Relaxed surfaces of LaMg6Zn4 (P-6m2)

Miller indices refer to the conventional cell with roughly a = 7.7 Å, c = 4.5 Å. A slab's termination, or an adsorbate's site, needn't be the most stable one. Unless it was free, the lattice is the bulk crystal's, which may come from another functional.

A (0001) slab (2 La, 12 Mg and 8 Zn atoms), relaxed in RPBE with the first 11 atoms held:
22
Lattice="7.8043 0 0 -3.9021 6.7587 0 0 0 22.4564" pbc="T T F"
Zn 2.447 1.413 10.092
Zn 5.357 1.413 10.092
Mg 0 2.723 10.092
Zn 3.902 3.933 10.092
Mg -1.544 5.397 10.092
Mg 1.544 5.397 10.092
La 0 0 12.364
Mg 3.902 0.439 12.364
Mg 2.331 3.16 12.364
Mg 5.473 3.16 12.364
Zn 0 4.506 12.364
Zn 0 4.506 7.741
Mg 3.902 0.452 7.786
Mg 2.343 3.153 7.786
Mg 5.461 3.153 7.786
La 0 0 8.084
Zn 2.555 1.475 14.663
Zn 5.249 1.475 14.663
Mg 0 2.675 14.665
Zn 3.902 3.808 14.663
Mg -1.585 5.421 14.665
Mg 1.585 5.421 14.665

A (0001) slab (2 La, 12 Mg and 8 Zn atoms), relaxed in RPBE with the first 11 atoms held:
22
Lattice="7.8043 0 0 -3.9021 6.7587 0 0 0 22.4564" pbc="T T F"
Mg 3.902 0.452 6.536
Mg 2.343 3.153 6.536
Mg 5.461 3.153 6.536
Zn 0 4.506 6.491
La 0 0 6.834
Zn 2.447 1.413 8.842
Zn 5.357 1.413 8.842
Mg 0 2.723 8.842
Zn 3.902 3.933 8.842
Mg -1.544 5.397 8.842
Mg 1.544 5.397 8.842
Mg 3.902 0.431 11.105
Mg 2.324 3.164 11.105
Mg 5.48 3.164 11.105
La 0 0 11.214
Zn 0 4.506 11.162
Zn 2.549 1.472 13.4
Zn 5.256 1.472 13.4
Zn 3.902 3.816 13.4
Mg 0 2.684 13.461
Mg -1.578 5.417 13.461
Mg 1.578 5.417 13.461

A (0001) slab (2 La, 12 Mg and 8 Zn atoms), relaxed in RPBE with the first 11 atoms held:
22
Lattice="7.8043 0 0 -3.9021 6.7587 0 0 0 22.4564" pbc="T T F"
Zn 2.555 1.475 6.544
Zn 5.249 1.475 6.544
Mg 0 2.675 6.541
Zn 3.902 3.808 6.544
Mg -1.585 5.421 6.541
Mg 1.585 5.421 6.541
La 0 0 8.842
Mg 3.902 0.439 8.842
Mg 2.331 3.16 8.842
Mg 5.473 3.16 8.842
Zn 0 4.506 8.842
Zn 2.416 1.395 11.144
Zn 5.389 1.395 11.144
Mg 0 2.743 11.116
Zn 3.902 3.969 11.144
Mg -1.527 5.387 11.116
Mg 1.527 5.387 11.116
La 0 0 13.123
Mg 3.902 0.453 13.428
Mg 2.343 3.153 13.428
Mg 5.461 3.153 13.428
Zn 0 4.506 13.486

A (0001) slab with Cl added as an adsorbate (1 Cl, 2 La, 12 Mg and 8 Zn atoms), relaxed in RPBE with the first 11 atoms held:
23
Lattice="7.8043 0 0 -3.9021 6.7587 0 0 0 22.4564" pbc="T T F"
Mg 3.902 0.452 6.536
Mg 2.343 3.153 6.536
Mg 5.461 3.153 6.536
Zn 0 4.506 6.491
La 0 0 6.834
Zn 2.447 1.413 8.842
Zn 5.357 1.413 8.842
Mg 0 2.723 8.842
Zn 3.902 3.933 8.842
Mg -1.544 5.397 8.842
Mg 1.544 5.397 8.842
Mg 3.903 0.412 11.108
Mg 2.307 3.174 11.107
Mg 5.497 3.173 11.108
La 7.802 0.001 11.239
Zn 0 4.506 11.178
Zn 2.558 1.479 13.342
Zn 5.244 1.478 13.343
Zn 3.901 3.804 13.342
Mg -0.001 2.615 13.465
Mg -1.639 5.452 13.465
Mg 1.637 5.452 13.465
Cl 0.001 4.505 15.211

A (0001) slab with Cl added as an adsorbate (1 Cl, 2 La, 12 Mg and 8 Zn atoms), relaxed in RPBE with the first 11 atoms held:
23
Lattice="7.8043 0 0 -3.9021 6.7587 0 0 0 22.4564" pbc="T T F"
Zn 2.555 1.475 6.544
Zn 5.249 1.475 6.544
Mg 0 2.675 6.541
Zn 3.902 3.808 6.544
Mg -1.585 5.421 6.541
Mg 1.585 5.421 6.541
La 0 0 8.842
Mg 3.902 0.439 8.842
Mg 2.331 3.16 8.842
Mg 5.473 3.16 8.842
Zn 0 4.506 8.842
Mg 0.033 2.738 11.117
Mg -1.515 5.418 11.117
Mg 1.556 5.404 11.12
Zn 2.444 1.411 11.171
Zn 5.388 1.404 11.154
Zn 3.909 3.964 11.154
La 0.132 0.076 13.25
Mg 5.506 3.179 13.38
Zn 0.005 4.509 13.402
Mg 3.93 0.434 13.461
Mg 2.34 3.186 13.461
Cl 2.056 1.187 15.202

A (0001) slab with Cl added as an adsorbate (1 Cl, 2 La, 12 Mg and 8 Zn atoms), relaxed in RPBE with the first 11 atoms held:
23
Lattice="7.8043 0 0 -3.9021 6.7587 0 0 0 22.4564" pbc="T T F"
Zn 2.555 1.475 6.544
Zn 5.249 1.475 6.544
Mg 0 2.675 6.541
Zn 3.902 3.808 6.544
Mg -1.585 5.421 6.541
Mg 1.585 5.421 6.541
La 0 0 8.842
Mg 3.902 0.439 8.842
Mg 2.331 3.16 8.842
Mg 5.473 3.16 8.842
Zn 0 4.506 8.842
Zn 2.42 1.398 11.124
Zn 5.384 1.398 11.124
Mg 0 2.728 11.124
Zn 3.902 3.962 11.119
Mg -1.54 5.395 11.121
Mg 1.54 5.395 11.121
La 0 0.002 13.394
Mg 3.902 0.449 13.381
Mg 2.338 3.159 13.38
Mg 5.466 3.159 13.38
Zn 0 4.509 13.415
Cl 0 0.09 15.984

A (0001) slab with OH added as an adsorbate (1 H, 2 La, 12 Mg, 1 O and 8 Zn atoms), relaxed in RPBE with the first 11 atoms held:
24
Lattice="7.8043 0 0 -3.9021 6.7587 0 0 0 22.4564" pbc="T T F"
Mg 3.902 0.452 6.536
Mg 2.343 3.153 6.536
Mg 5.461 3.153 6.536
Zn 0 4.506 6.491
La 0 0 6.834
Zn 2.447 1.413 8.842
Zn 5.357 1.413 8.842
Mg 0 2.723 8.842
Zn 3.902 3.933 8.842
Mg -1.544 5.397 8.842
Mg 1.544 5.397 8.842
Mg 3.902 0.421 11.135
Mg 2.316 3.168 11.135
Mg 5.488 3.168 11.135
Zn 0 4.506 11.09
La -3.902 6.758 11.291
Zn 2.559 1.477 13.402
Zn 5.243 1.477 13.401
Zn 3.902 3.802 13.402
Mg -0.001 2.674 13.491
Mg -1.586 5.421 13.491
Mg 1.586 5.421 13.491
O 0 4.505 14.546
H 0 4.505 15.517

A (0001) slab with OH added as an adsorbate (1 H, 2 La, 12 Mg, 1 O and 8 Zn atoms), relaxed in RPBE with the first 11 atoms held:
24
Lattice="7.8043 0 0 -3.9021 6.7587 0 0 0 22.4564" pbc="T T F"
Zn 2.555 1.475 6.544
Zn 5.249 1.475 6.544
Mg 0 2.675 6.541
Zn 3.902 3.808 6.544
Mg -1.585 5.421 6.541
Mg 1.585 5.421 6.541
La 0 0 8.842
Mg 3.902 0.439 8.842
Mg 2.331 3.16 8.842
Mg 5.473 3.16 8.842
Zn 0 4.506 8.842
Mg 0 2.751 11.133
Mg -1.518 5.38 11.133
Mg 1.518 5.38 11.133
Zn 2.403 1.385 11.153
Zn 5.402 1.386 11.152
Zn 3.902 3.982 11.153
La 3.902 6.756 13.001
Mg 3.902 0.444 13.395
Mg 2.338 3.154 13.396
Mg 5.467 3.154 13.396
Zn 0 4.503 13.593
O 3.902 2.25 14.523
H 3.903 2.252 15.495

A (0001) slab with OH added as an adsorbate (1 H, 2 La, 12 Mg, 1 O and 8 Zn atoms), relaxed in RPBE with the first 11 atoms held:
24
Lattice="7.8043 0 0 -3.9021 6.7587 0 0 0 22.4564" pbc="T T F"
Zn 2.555 1.475 6.544
Zn 5.249 1.475 6.544
Mg 0 2.675 6.541
Zn 3.902 3.808 6.544
Mg -1.585 5.421 6.541
Mg 1.585 5.421 6.541
La 0 0 8.842
Mg 3.902 0.439 8.842
Mg 2.331 3.16 8.842
Mg 5.473 3.16 8.842
Zn 0 4.506 8.842
Zn 2.428 1.403 11.115
Zn 5.376 1.403 11.115
Mg 0 2.725 11.142
Zn 3.902 3.955 11.112
Mg -1.543 5.398 11.142
Mg 1.543 5.398 11.142
Mg 3.902 0.454 13.38
Mg 2.344 3.156 13.38
Mg 5.461 3.156 13.38
Zn 0 4.507 13.447
La 0 0.004 13.52
O 0 0.031 15.625
H 0 0.052 16.592
